Relaxed structures from a DFT study of these cases:
- Si vacancy in Ni3Si (Pm-3m)
- interstitial Ni in Ni3Si (Pm-3m)
- Ni on Si's site in Ni3Si (Pm-3m)
- interstitial Si in Ni3Si (Pm-3m)
- Ni vacancy in Ni3Si (Pm-3m)
- Si on Ni's site in Ni3Si (Pm-3m)

They can include metastable forms and reference structures, such as a clean host or a free molecule. Learned potentials proposed many of the starting structures, and made any amorphous part.

A periodic cell (Ni162Si55), relaxed in r2SCAN:
217
Lattice="10.394 0 10.394 0 10.394 10.394 -10.394 0 10.394" pbc="T T T"
Si 0 0.787 1.732
Ni -1.582 1.696 3.4
Ni 1.582 1.696 3.4
Si -3.487 0.001 3.494
Si 3.487 0.001 3.494
Si 0 3.59 3.723
Ni -5.188 0.006 5.199
Ni 5.188 0.006 5.199
Ni 0 1.734 5.287
Ni -5.197 1.732 6.929
Ni -1.762 1.739 6.948
Ni 1.762 1.739 6.948
Ni 5.197 1.732 6.929
Si -3.475 3.459 6.941
Si 3.475 3.459 6.941
Ni -1.742 5.183 6.93
Ni 1.742 5.183 6.93
Si -3.483 0.002 6.956
Si 3.483 0.002 6.956
Si 0 3.472 6.961
Ni 0 8.569 8.569
Ni -5.206 0.006 8.66
Ni -1.732 0.001 8.671
Ni 1.732 0.001 8.671
Ni 5.206 0.006 8.66
Ni -6.946 1.732 8.703
Ni -3.467 1.732 8.672
Ni 0 1.732 8.662
Ni 3.467 1.732 8.672
Ni 6.946 1.732 8.703
Ni -5.198 3.457 8.658
Ni -1.73 3.465 8.675
Ni 1.73 3.465 8.675
Ni 5.198 3.457 8.658
Ni -3.467 5.184 8.657
Ni 0 5.204 8.662
Ni 3.467 5.184 8.657
Si -6.907 0.001 10.365
Si 0 0.003 10.399
Si 6.907 0.001 10.365
Ni -5.186 1.733 10.401
Ni -1.733 1.732 10.398
Ni 1.733 1.732 10.398
Ni 5.186 1.733 10.401
Si -3.465 3.467 10.404
Si 0 3.463 10.398
Si 3.465 3.467 10.404
Ni -5.182 5.199 10.388
Ni -1.732 5.203 10.395
Ni 1.732 5.203 10.395
Ni 5.182 5.199 10.388
Si -3.468 6.915 10.384
Si 0 6.924 10.394
Si 3.468 6.915 10.384
Ni -1.737 8.633 10.368
Ni 1.737 8.633 10.368
Ni -1.74 0.003 12.126
Ni 1.74 0.003 12.126
Ni -6.901 1.715 12.126
Ni -3.472 1.734 12.126
Ni 0 1.733 12.126
Ni 3.472 1.734 12.126
Ni 6.901 1.715 12.126
Ni -5.217 3.484 12.126
Ni -1.739 3.462 12.126
Ni 1.739 3.462 12.126
Ni 5.217 3.484 12.126
Ni -8.343 3.57 12.126
Ni 8.343 3.57 12.126
Ni -3.454 5.209 12.126
Ni 0 5.171 12.126
Ni 3.454 5.209 12.126
Ni -5.18 6.939 12.126
Ni -1.67 6.942 12.126
Ni 1.67 6.942 12.126
Ni 5.18 6.939 12.126
Ni -3.486 8.564 12.126
Ni 3.486 8.564 12.126
Ni 0 8.804 12.126
Si -3.465 3.467 13.849
Si 3.465 3.467 13.849
Si 0 0.003 13.853
Ni -5.186 1.733 13.851
Ni -1.733 1.732 13.855
Ni 1.733 1.732 13.855
Ni 5.186 1.733 13.851
Si -6.896 3.467 13.894
Si 0 3.463 13.855
Si 6.896 3.467 13.894
Ni -8.644 5.224 13.868
Ni -5.182 5.199 13.865
Ni -1.732 5.203 13.857
Ni 1.732 5.203 13.857
Ni 5.182 5.199 13.865
Ni 8.644 5.224 13.868
Si -6.919 6.945 13.865
Si -3.468 6.915 13.869
Si 0 6.924 13.859
Si 3.468 6.915 13.869
Si 6.919 6.945 13.865
Ni -1.737 8.633 13.885
Ni 1.737 8.633 13.885
Ni -5.194 8.662 13.864
Ni 5.194 8.662 13.864
Si 0 10.234 14.237
Ni -6.946 1.732 15.55
Ni 6.946 1.732 15.55
Ni -1.732 0.001 15.582
Ni 1.732 0.001 15.582
Ni -3.467 1.732 15.58
Ni 0 1.732 15.591
Ni 3.467 1.732 15.58
Ni -8.642 3.457 15.595
Ni -5.198 3.457 15.595
Ni -1.73 3.465 15.578
Ni 1.73 3.465 15.578
Ni 5.198 3.457 15.595
Ni 8.642 3.457 15.595
Ni -6.92 5.195 15.595
Ni -3.467 5.184 15.595
Ni 0 5.204 15.59
Ni 3.467 5.184 15.595
Ni 6.92 5.195 15.595
Ni -8.643 6.937 15.594
Ni -5.196 6.927 15.597
Ni -1.754 6.91 15.611
Ni 1.754 6.91 15.611
Ni 5.196 6.927 15.597
Ni 8.643 6.937 15.594
Ni -3.472 8.655 15.6
Ni 3.472 8.655 15.6
Ni -1.77 10.388 15.637
Ni 1.77 10.388 15.637
Ni 0 8.569 15.683
Si -3.483 0.002 17.296
Si 3.483 0.002 17.296
Ni -1.762 1.739 17.305
Ni 1.762 1.739 17.305
Si -3.475 3.459 17.312
Si 0 3.472 17.292
Si 3.475 3.459 17.312
Ni -5.197 5.192 17.323
Ni -1.742 5.183 17.323
Ni 1.742 5.183 17.323
Ni 5.197 5.192 17.323
Si -6.923 6.925 17.319
Si -3.471 6.925 17.328
Si 0 6.911 17.348
Si 3.471 6.925 17.328
Si 6.923 6.925 17.319
Ni -8.641 8.658 17.302
Ni -5.197 8.662 17.323
Ni -1.753 8.658 17.345
Ni 1.753 8.658 17.345
Ni 5.197 8.662 17.323
Ni 8.641 8.658 17.302
Si 0 10.386 17.36
Ni 0 1.734 18.966
Ni 0 5.247 19.016
Ni -8.64 6.91 19.036
Ni 8.64 6.91 19.036
Ni -6.922 8.655 19.047
Ni 6.922 8.655 19.047
Ni -8.624 10.388 19.01
Ni 8.624 10.388 19.01
Ni -1.752 3.457 19.052
Ni 1.752 3.457 19.052
Ni -3.474 5.195 19.052
Ni 3.474 5.195 19.052
Ni -5.198 6.927 19.05
Ni -1.751 6.937 19.053
Ni 1.751 6.937 19.053
Ni 5.198 6.927 19.05
Ni -3.474 8.67 19.063
Ni 0 8.655 19.062
Ni 3.474 8.67 19.063
Si 0 3.59 20.529
Si -3.498 3.467 20.753
Si 3.498 3.467 20.753
Ni -1.75 5.224 20.779
Ni 1.75 5.224 20.779
Si -3.475 6.945 20.782
Si 0 6.933 20.798
Si 3.475 6.945 20.782
Ni -5.2 8.662 20.783
Ni -1.734 8.664 20.789
Ni 1.734 8.664 20.789
Ni 5.2 8.662 20.783
Si -3.467 10.392 20.796
Si 3.467 10.392 20.796
Ni -1.582 1.696 20.853
Ni 1.582 1.696 20.853
Ni 0 2.794 22.52
Ni 0 5.19 22.52
Ni -3.521 5.325 22.52
Ni 3.521 5.325 22.52
Ni -1.707 6.945 22.52
Ni 1.707 6.945 22.52
Ni -3.466 8.657 22.52
Ni 0 8.684 22.52
Ni 3.466 8.657 22.52
Ni -8.431 10.297 22.52
Ni 8.431 10.297 22.52
Ni -5.21 10.374 22.52
Ni 5.21 10.374 22.52
Si 0 6.933 24.243
Si -3.467 10.392 24.245
Si 3.467 10.392 24.245
Ni -1.734 8.664 24.252
Ni 1.734 8.664 24.252
Ni 0 5.247 26.025
Ni -3.474 8.67 25.978
Ni 0 8.655 25.979
Ni 3.474 8.67 25.978
Si 0 6.911 27.693
Si 0 10.386 27.681
Si 0 10.234 30.804

A periodic cell (Ni162Si55), relaxed in r2SCAN:
217
Lattice="10.394 0 10.394 0 10.394 10.394 -10.394 0 10.394" pbc="T T T"
Si -0.005 0 0.006
Ni -1.732 0.001 1.741
Ni 1.711 1.715 3.463
Ni -1.736 0.009 5.197
Ni 1.757 0.008 5.193
Ni -0.011 1.724 5.194
Ni 1.692 3.467 5.194
Si -3.461 0.024 6.935
Ni -5.197 1.712 6.93
Ni -1.735 1.74 6.932
Ni 1.696 1.696 6.933
Si -0.028 3.466 6.937
Ni -1.737 5.196 6.932
Ni 1.687 5.21 6.936
Ni 5.197 1.442 7.029
Si 3.178 3.403 7.017
Ni -5.197 0.019 8.712
Ni -1.726 0.007 8.662
Ni -3.463 1.739 8.665
Ni -0.006 1.732 8.669
Ni 3.456 1.718 8.686
Ni 6.938 1.718 8.686
Ni -1.738 3.468 8.673
Ni 1.7 3.469 8.717
Ni -0.014 5.203 8.675
Ni 1.71 6.942 8.671
Si -6.942 0.004 10.388
Si -3.452 0.004 10.388
Si 0.005 0 10.4
Ni -1.723 1.725 10.391
Ni 1.729 1.722 10.405
Ni 5.197 1.747 10.41
Ni 8.665 1.722 10.405
Ni -5.197 1.786 10.394
Si -6.921 3.471 10.403
Si -3.473 3.471 10.403
Si -0.003 3.469 10.399
Si 3.475 3.466 10.395
Si 6.919 3.466 10.395
Ni -5.197 5.159 10.388
Ni -1.736 5.213 10.395
Ni 1.735 5.213 10.4
Si -3.46 6.932 10.39
Si -0.01 6.933 10.403
Si 3.454 6.939 10.402
Ni -1.735 8.659 10.403
Ni 1.722 8.667 10.396
Ni 1.732 0.001 12.135
Ni -6.943 1.717 12.105
Ni -3.451 1.717 12.105
Ni 0.01 1.729 12.129
Ni 3.467 1.734 12.129
Ni 6.927 1.734 12.129
Ni 10.384 1.729 12.129
Ni -1.691 3.469 12.084
Ni 1.739 3.469 12.118
Ni 5.197 3.476 12.119
Ni -3.464 5.214 12.129
Ni 0.007 5.206 12.131
Ni 3.469 5.201 12.118
Ni -1.727 6.937 12.137
Ni 1.73 6.931 12.128
Ni 5.197 6.926 12.133
Ni -3.461 8.67 12.14
Ni -0.002 8.663 12.131
Ni 3.458 8.653 12.117
Ni 1.723 10.388 12.128
Ni -5.197 3.471 12.173
Ni -5.197 1.442 13.754
Si -7.172 3.457 13.75
Si -3.222 3.457 13.75
Ni -5.197 5.56 13.83
Si 3.473 0.004 13.857
Si 6.921 0.004 13.857
Ni -1.711 1.715 13.857
Ni 1.74 1.738 13.859
Ni 8.654 1.738 13.859
Ni 5.197 1.755 13.857
Si 0.027 3.467 13.852
Si 3.469 3.47 13.859
Si 6.925 3.47 13.859
Si 10.367 3.467 13.852
Ni -1.724 5.215 13.87
Ni 1.744 5.198 13.856
Ni 5.197 5.191 13.86
Ni 8.65 5.198 13.856
Si 0.019 6.938 13.859
Si 3.472 6.93 13.856
Si 6.922 6.93 13.856
Si -3.412 6.965 13.869
Ni -5.197 8.581 13.87
Ni -1.726 8.672 13.868
Ni 1.733 8.658 13.86
Si -0.009 10.389 13.861
Si 3.433 10.364 13.858
Ni -5.197 3.487 14.57
Ni -1.757 0.008 15.587
Ni 1.736 0.009 15.591
Ni 5.197 0.003 15.552
Ni 0.011 1.724 15.588
Ni 3.468 1.737 15.592
Ni 6.926 1.737 15.592
Ni -6.871 1.799 15.591
Ni -3.523 1.799 15.591
Ni -1.692 3.467 15.588
Ni 1.737 3.468 15.591
Ni 5.197 3.467 15.605
Ni 8.657 3.468 15.591
Ni 0.015 5.208 15.585
Ni 3.468 5.201 15.592
Ni 6.926 5.201 15.592
Ni 10.379 5.208 15.585
Ni -8.656 6.925 15.591
Ni -1.738 6.925 15.591
Ni 1.737 6.928 15.592
Ni 5.197 6.935 15.583
Ni 8.657 6.928 15.592
Ni 3.467 8.645 15.591
Ni 6.927 8.645 15.591
Ni -3.466 8.677 15.598
Ni 0.008 8.667 15.587
Ni 5.197 10.349 15.592
Ni -6.87 5.15 15.671
Ni -3.524 5.15 15.671
Ni -5.197 6.95 15.789
Ni -5.197 3.491 16.627
Si 3.461 0.024 17.329
Ni -1.696 1.696 17.327
Ni 1.735 1.74 17.326
Si 0.028 3.466 17.331
Si 3.468 3.469 17.324
Si 6.926 3.469 17.324
Ni -1.687 5.21 17.33
Ni 1.737 5.196 17.326
Ni 5.197 5.213 17.323
Si 0.027 6.939 17.325
Si 3.472 6.929 17.328
Si 6.922 6.929 17.328
Si 10.367 6.939 17.325
Si -7.063 7.047 17.329
Si -3.331 7.047 17.329
Ni -1.697 8.691 17.323
Ni 1.731 8.662 17.322
Ni 5.197 8.663 17.343
Si -0.004 10.393 17.323
Si 3.435 10.36 17.323
Si 6.959 10.36 17.323
Si -3.178 3.403 17.411
Ni -5.197 8.756 17.351
Si -5.197 5.391 17.491
Ni -5.197 3.462 19.038
Ni 5.197 3.467 19.027
Ni -6.942 5.23 19.022
Ni -3.452 5.23 19.022
Ni -5.197 6.976 19.027
Ni 1.726 0.007 19.056
Ni 0.006 1.732 19.063
Ni 3.463 1.739 19.059
Ni -1.7 3.469 19.111
Ni 1.738 3.468 19.067
Ni 0.014 5.203 19.069
Ni 3.466 5.199 19.057
Ni 6.928 5.199 19.057
Ni -1.71 6.942 19.065
Ni 1.733 6.931 19.054
Ni 5.197 6.927 19.072
Ni 8.661 6.931 19.054
Ni 3.459 8.65 19.061
Ni 6.935 8.65 19.061
Ni -6.942 8.679 19.062
Ni -3.452 8.679 19.062
Ni 0.009 8.667 19.064
Ni 10.385 8.667 19.064
Ni 1.731 10.386 19.066
Ni 8.663 10.386 19.066
Ni 5.197 10.342 19.164
Ni 1.723 1.725 20.785
Si 0.003 3.469 20.793
Ni -5.197 5.215 20.77
Ni -1.735 5.213 20.794
Ni 1.736 5.213 20.789
Si -3.454 6.939 20.796
Si 0.01 6.933 20.797
Si 3.46 6.932 20.784
Ni -5.197 8.613 20.77
Ni -1.722 8.667 20.791
Ni 1.735 8.659 20.797
Ni 5.197 8.67 20.797
Si 3.462 10.385 20.807
Si 6.933 10.385 20.807
Ni 5.197 6.97 22.403
Ni -5.197 10.339 22.388
Ni -1.739 3.469 22.512
Ni 1.691 3.469 22.478
Ni -3.469 5.201 22.512
Ni -0.007 5.206 22.525
Ni 3.464 5.214 22.523
Ni -1.73 6.931 22.522
Ni 1.727 6.937 22.531
Ni -3.458 8.653 22.511
Ni 0.002 8.663 22.525
Ni 3.461 8.67 22.534
Ni -1.723 10.388 22.522
Ni 5.197 10.388 22.548
Ni -5.197 8.68 24.23
Ni 1.724 5.215 24.264
Si -0.019 6.938 24.253
Si 3.412 6.965 24.263
Ni -1.733 8.658 24.254
Ni 1.726 8.672 24.262
Si -3.433 10.364 24.252
Si 0.009 10.389 24.255
Ni -0.008 8.667 25.981
Ni 3.466 8.677 25.992
Ni -1.731 8.662 27.716
Ni 1.697 8.691 27.717
Si 0.004 10.393 27.717

A periodic cell (Ni163Si54), relaxed in r2SCAN:
217
Lattice="10.394 0 10.394 0 10.394 10.394 -10.394 0 10.394" pbc="T T T"
Ni -0.052 1.619 1.732
Si -3.463 0.008 3.473
Ni -1.746 1.728 3.473
Ni 1.714 1.706 3.478
Si -0.033 3.464 3.499
Ni -5.186 0.006 5.205
Ni -0.011 1.729 5.204
Ni 3.462 1.68 5.239
Ni 1.711 3.46 5.217
Ni -5.192 1.731 6.922
Ni -1.735 1.73 6.929
Ni 1.722 1.731 6.937
Ni 5.202 1.731 6.937
Si -0.011 3.464 6.941
Si 3.462 3.457 6.95
Ni -1.735 5.194 6.929
Ni 1.721 5.194 6.938
Si -0.011 6.924 6.941
Ni -6.932 1.68 8.62
Ni -5.181 3.46 8.642
Ni 1.717 0.006 8.654
Ni 5.208 0.006 8.654
Ni -3.459 1.729 8.655
Ni -0.003 1.736 8.659
Ni 3.462 1.723 8.665
Ni -1.731 3.466 8.657
Ni 1.733 3.462 8.667
Ni 5.192 3.462 8.667
Ni -3.474 5.194 8.68
Ni 0.002 5.194 8.663
Ni 3.462 5.194 8.665
Ni -1.731 6.923 8.657
Ni 1.733 6.926 8.667
Ni -0.003 8.653 8.659
Si -6.932 0 10.403
Si -0.007 0.008 10.386
Si 6.931 0.008 10.386
Ni -5.184 1.706 10.381
Ni -1.724 1.728 10.386
Ni 1.73 1.73 10.394
Ni 5.194 1.73 10.394
Ni 8.648 1.728 10.386
Si -3.437 3.464 10.36
Si -0.001 3.459 10.399
Si 3.462 3.464 10.396
Si 6.925 3.459 10.399
Ni -5.255 5.194 10.449
Ni -1.717 5.194 10.393
Ni 1.728 5.194 10.396
Ni 5.196 5.194 10.396
Si -3.437 6.924 10.36
Si -0.001 6.929 10.399
Si 3.462 6.925 10.396
Ni -1.724 8.66 10.386
Ni 1.73 8.658 10.394
Si -0.007 10.38 10.386
Ni 1.76 0.005 12.126
Ni 5.165 0.005 12.126
Ni -3.417 1.619 12.126
Ni 0.002 1.723 12.126
Ni 3.462 1.749 12.126
Ni 6.922 1.723 12.126
Ni -6.932 1.766 12.126
Ni -4.906 3.362 12.126
Ni -1.741 3.443 12.126
Ni 8.666 3.443 12.126
Ni 1.725 3.464 12.126
Ni 5.199 3.464 12.126
Ni -6.932 4.178 12.126
Ni -3.418 5.194 12.126
Ni -0.007 5.194 12.126
Ni 3.462 5.194 12.126
Ni 6.931 5.194 12.126
Ni -1.742 6.945 12.126
Ni 1.725 6.924 12.126
Ni 5.199 6.924 12.126
Ni -4.906 7.026 12.126
Ni 3.462 8.639 12.126
Ni 0.002 8.665 12.126
Ni -1.735 10.391 12.126
Si -6.932 0 13.85
Ni -8.608 5.194 13.804
Ni -5.255 5.194 13.804
Si -0.007 0.008 13.867
Ni -5.184 1.706 13.872
Ni -1.724 1.728 13.867
Ni 1.73 1.73 13.859
Ni 5.194 1.73 13.859
Si -3.437 3.464 13.893
Si -0.001 3.459 13.854
Si 3.462 3.464 13.856
Si 6.925 3.459 13.854
Ni -1.717 5.194 13.859
Ni 1.728 5.194 13.857
Ni 5.196 5.194 13.857
Ni 8.641 5.194 13.859
Si -3.437 6.924 13.893
Si -0.001 6.929 13.854
Si 3.462 6.925 13.856
Si 6.925 6.929 13.854
Ni -5.184 8.682 13.872
Ni -1.724 8.66 13.867
Ni 1.73 8.658 13.859
Ni 5.194 8.658 13.859
Si -0.007 10.38 13.867
Si -6.932 3.351 14.104
Si -6.932 7.037 14.104
Ni 1.717 0.006 15.599
Ni -3.459 1.729 15.598
Ni -0.003 1.736 15.594
Ni 3.462 1.723 15.587
Ni 6.927 1.736 15.594
Ni -5.181 3.46 15.611
Ni -1.731 3.466 15.596
Ni 1.733 3.462 15.586
Ni 5.192 3.462 15.586
Ni 8.656 3.466 15.596
Ni -6.932 5.194 15.628
Ni -3.474 5.194 15.573
Ni 0.002 5.194 15.59
Ni 3.462 5.194 15.588
Ni 6.923 5.194 15.59
Ni -8.683 6.928 15.611
Ni -5.181 6.928 15.611
Ni -1.731 6.923 15.596
Ni 1.733 6.926 15.586
Ni 5.192 6.926 15.586
Ni 8.656 6.923 15.596
Ni -3.459 8.659 15.598
Ni -0.003 8.653 15.594
Ni 3.462 8.665 15.587
Ni 6.927 8.653 15.594
Ni -1.735 10.391 15.596
Ni 1.717 10.382 15.599
Ni 5.208 10.382 15.599
Ni -1.735 1.73 17.323
Ni 1.722 1.731 17.316
Si -3.459 3.464 17.335
Si -0.011 3.464 17.312
Si 3.462 3.457 17.303
Si 6.935 3.464 17.312
Ni -5.19 5.194 17.332
Ni -1.735 5.194 17.323
Ni 1.721 5.194 17.314
Ni 5.204 5.194 17.314
Si -6.932 6.931 17.344
Si -3.459 6.924 17.335
Si -0.011 6.924 17.312
Si 3.462 6.931 17.303
Si 6.935 6.924 17.312
Ni -8.672 8.658 17.331
Ni -5.192 8.658 17.331
Ni -1.735 8.658 17.323
Ni 1.722 8.658 17.316
Ni 5.202 8.658 17.316
Ni 8.659 8.658 17.323
Si -6.932 10.391 17.323
Si -3.464 10.391 17.323
Si -0.006 10.391 17.323
Si 3.462 10.391 17.323
Si 6.93 10.391 17.323
Ni -0.011 1.729 19.049
Ni 1.711 3.46 19.036
Ni 3.462 5.194 19.019
Ni 1.711 6.928 19.036
Ni 5.213 6.928 19.036
Ni -0.011 8.659 19.049
Ni 3.462 8.708 19.014
Ni 6.935 8.659 19.049
Ni -5.186 10.382 19.048
Ni -3.467 1.736 19.053
Ni -1.738 3.466 19.051
Ni -3.471 5.194 19.057
Ni 0.004 5.194 19.074
Ni -5.202 6.926 19.061
Ni -1.738 6.923 19.051
Ni -6.932 8.665 19.059
Ni -3.467 8.653 19.053
Ni -1.735 10.391 19.05
Ni 8.659 10.391 19.05
Si 3.462 3.351 20.542
Si 3.462 7.037 20.542
Ni 1.714 1.706 20.775
Si -0.033 3.464 20.754
Ni -1.753 5.194 20.788
Ni 1.786 5.194 20.843
Si -3.469 6.929 20.793
Si -0.033 6.924 20.754
Ni -5.2 8.658 20.788
Ni -1.746 8.66 20.78
Ni 1.714 8.682 20.775
Ni 5.21 8.682 20.775
Si -3.463 10.38 20.78
Si 3.462 10.389 20.797
Ni 1.436 3.362 22.52
Ni -0.052 5.194 22.52
Ni 3.462 6.21 22.52
Ni -1.728 6.945 22.52
Ni 1.436 7.026 22.52
Ni 3.462 8.622 22.52
Ni -3.472 8.665 22.52
Ni -0.052 8.769 22.52
Ni 6.976 8.769 22.52
Ni -8.635 10.383 22.52
Ni -5.229 10.383 22.52
Ni -1.735 10.391 22.52
Si 3.462 10.389 24.244
Si -0.033 6.924 24.287
Ni -1.746 8.66 24.261
Ni 1.714 8.682 24.266
Si -3.463 10.38 24.261
Ni 0.004 5.194 25.967
Ni -0.011 8.659 25.992
Ni 3.462 8.708 26.027
Ni -1.735 10.391 25.99
Si -0.006 10.391 27.717
Ni 1.717 10.382 29.442

A periodic cell (Ni163Si54), relaxed in r2SCAN:
217
Lattice="10.394 0 10.394 0 10.394 10.394 -10.394 0 10.394" pbc="T T T"
Ni 0 0.716 1.732
Ni -1.677 1.731 3.41
Ni 1.677 1.731 3.41
Si -3.495 0.001 3.499
Si 3.495 0.001 3.499
Si 0 3.574 3.71
Ni -5.201 0.003 5.202
Ni 5.201 0.003 5.202
Ni 0 1.731 5.234
Ni -1.751 3.466 5.217
Ni 1.751 3.466 5.217
Si -3.473 0.002 6.941
Si 3.473 0.002 6.941
Ni -5.197 1.731 6.929
Ni -1.742 1.731 6.938
Ni 1.742 1.731 6.938
Ni 5.197 1.731 6.929
Si -3.473 3.461 6.941
Si 0 3.468 6.95
Si 3.473 3.461 6.941
Ni -1.74 5.195 6.937
Ni 1.74 5.195 6.937
Si 0 6.929 6.929
Ni 0 8.611 8.62
Ni -5.193 0.003 8.657
Ni -1.73 -0.001 8.667
Ni 1.73 -0.001 8.667
Ni 5.193 0.003 8.657
Ni -6.936 1.731 8.679
Ni -3.46 1.731 8.663
Ni 0 1.731 8.665
Ni 3.46 1.731 8.663
Ni 6.936 1.731 8.679
Ni -5.193 3.46 8.657
Ni -1.73 3.464 8.667
Ni 1.73 3.464 8.667
Ni 5.193 3.46 8.657
Ni -3.465 5.19 8.658
Ni 0 5.202 8.665
Ni 3.465 5.19 8.658
Si -6.899 0.001 10.36
Si 0 0.001 10.396
Si 6.899 0.001 10.36
Ni -8.717 1.731 10.449
Ni -5.179 1.731 10.393
Ni -1.734 1.731 10.396
Ni 1.734 1.731 10.396
Ni 5.179 1.731 10.393
Ni 8.717 1.731 10.449
Si -6.899 3.462 10.36
Si -3.463 3.466 10.399
Si 0 3.462 10.396
Si 3.463 3.466 10.399
Si 6.899 3.462 10.36
Ni -5.186 5.197 10.386
Ni -1.732 5.195 10.394
Ni 1.732 5.195 10.394
Ni 5.186 5.197 10.386
Si -3.469 6.917 10.386
Si 0 6.931 10.403
Si 3.469 6.917 10.386
Ni -1.737 0.002 12.126
Ni 1.737 0.002 12.126
Ni -6.88 1.731 12.126
Ni -3.469 1.731 12.126
Ni 0 1.731 12.126
Ni 3.469 1.731 12.126
Ni 6.88 1.731 12.126
Ni -5.204 3.483 12.126
Ni -1.737 3.461 12.126
Ni 1.737 3.461 12.126
Ni 5.204 3.483 12.126
Ni -8.368 3.563 12.126
Ni 8.368 3.563 12.126
Ni -3.46 5.202 12.126
Ni 0 5.176 12.126
Ni 3.46 5.202 12.126
Ni -5.197 6.929 12.126
Ni -1.703 6.92 12.126
Ni 1.703 6.92 12.126
Ni 5.197 6.929 12.126
Ni -3.514 8.551 12.126
Ni 3.514 8.551 12.126
Ni 0 8.697 12.126
Si 0 6.931 13.85
Si 0 0.001 13.856
Ni -5.179 1.731 13.859
Ni -1.734 1.731 13.857
Ni 1.734 1.731 13.857
Ni 5.179 1.731 13.859
Si -6.899 3.462 13.893
Si -3.463 3.466 13.854
Si 0 3.462 13.856
Si 3.463 3.466 13.854
Si 6.899 3.462 13.893
Ni -8.646 5.219 13.872
Ni -5.186 5.197 13.867
Ni -1.732 5.195 13.859
Ni 1.732 5.195 13.859
Ni 5.186 5.197 13.867
Ni 8.646 5.219 13.872
Si -6.925 6.94 13.867
Si -3.469 6.917 13.867
Si 3.469 6.917 13.867
Si 6.925 6.94 13.867
Ni -1.748 8.638 13.872
Ni 1.748 8.638 13.872
Ni -5.208 8.66 13.867
Ni 5.208 8.66 13.867
Si 0 10.283 14.104
Ni -1.73 -0.001 15.586
Ni 1.73 -0.001 15.586
Ni -6.936 1.731 15.573
Ni -3.46 1.731 15.59
Ni 0 1.731 15.588
Ni 3.46 1.731 15.59
Ni 6.936 1.731 15.573
Ni -5.193 3.46 15.596
Ni -1.73 3.464 15.586
Ni 1.73 3.464 15.586
Ni 5.193 3.46 15.596
Ni -6.921 5.197 15.598
Ni -3.465 5.19 15.594
Ni 0 5.202 15.587
Ni 3.465 5.19 15.594
Ni 6.921 5.197 15.598
Ni -8.649 6.938 15.599
Ni -5.197 6.929 15.596
Ni -1.745 6.919 15.599
Ni 1.745 6.919 15.599
Ni 5.197 6.929 15.596
Ni 8.649 6.938 15.599
Ni 0 8.611 15.633
Ni -6.929 8.667 15.594
Ni -3.473 8.66 15.598
Ni 3.473 8.66 15.598
Ni 6.929 8.667 15.594
Ni -1.751 10.392 15.611
Ni 1.751 10.392 15.611
Si -3.473 0.002 17.312
Si 3.473 0.002 17.312
Ni -1.742 1.731 17.314
Ni 1.742 1.731 17.314
Si -3.473 3.461 17.312
Si 0 3.468 17.303
Si 3.473 3.461 17.312
Ni -5.197 5.196 17.323
Ni -1.74 5.195 17.316
Ni 1.74 5.195 17.316
Ni 5.197 5.196 17.323
Si -6.926 6.929 17.323
Si -3.468 6.929 17.323
Si 0 6.929 17.323
Si 3.468 6.929 17.323
Si 6.926 6.929 17.323
Ni -8.654 8.662 17.316
Ni -5.197 8.661 17.323
Ni -1.74 8.662 17.331
Ni 1.74 8.662 17.331
Ni 5.197 8.661 17.323
Ni 8.654 8.662 17.316
Si 0 10.389 17.344
Ni 0 1.731 19.019
Ni -1.751 3.466 19.036
Ni 1.751 3.466 19.036
Ni -3.473 5.197 19.049
Ni 0 5.246 19.014
Ni 3.473 5.197 19.049
Ni -8.649 6.919 19.048
Ni -1.745 6.938 19.048
Ni 1.745 6.938 19.048
Ni 8.649 6.919 19.048
Ni -6.921 8.66 19.049
Ni 6.921 8.66 19.049
Ni -8.643 10.392 19.036
Ni 8.643 10.392 19.036
Ni -5.197 6.929 19.05
Ni 5.197 6.929 19.05
Ni -3.465 8.667 19.053
Ni 0 8.655 19.059
Ni 3.465 8.667 19.053
Si 0 3.574 20.542
Ni -1.748 5.219 20.775
Ni 1.748 5.219 20.775
Si -3.469 6.94 20.78
Si 0 6.926 20.797
Si 3.469 6.94 20.78
Ni -8.646 8.638 20.775
Ni 8.646 8.638 20.775
Ni -5.186 8.66 20.78
Ni -1.732 8.662 20.788
Ni 1.732 8.662 20.788
Ni 5.186 8.66 20.78
Si -3.463 10.391 20.793
Si 3.463 10.391 20.793
Ni 0 2.747 22.52
Ni 0 5.16 22.52
Ni -3.514 5.307 22.52
Ni 3.514 5.307 22.52
Ni -1.703 6.937 22.52
Ni 1.703 6.937 22.52
Ni -3.46 8.655 22.52
Ni 0 8.681 22.52
Ni 3.46 8.655 22.52
Ni -8.368 10.294 22.52
Ni 8.368 10.294 22.52
Ni -5.204 10.374 22.52
Ni 5.204 10.374 22.52
Si 0 6.926 24.244
Si -3.463 10.391 24.248
Si 3.463 10.391 24.248
Ni -1.732 8.662 24.253
Ni 1.732 8.662 24.253
Ni 0 5.246 26.027
Ni 0 8.655 25.981
Si 0 10.389 27.697
Si 0 10.283 30.936
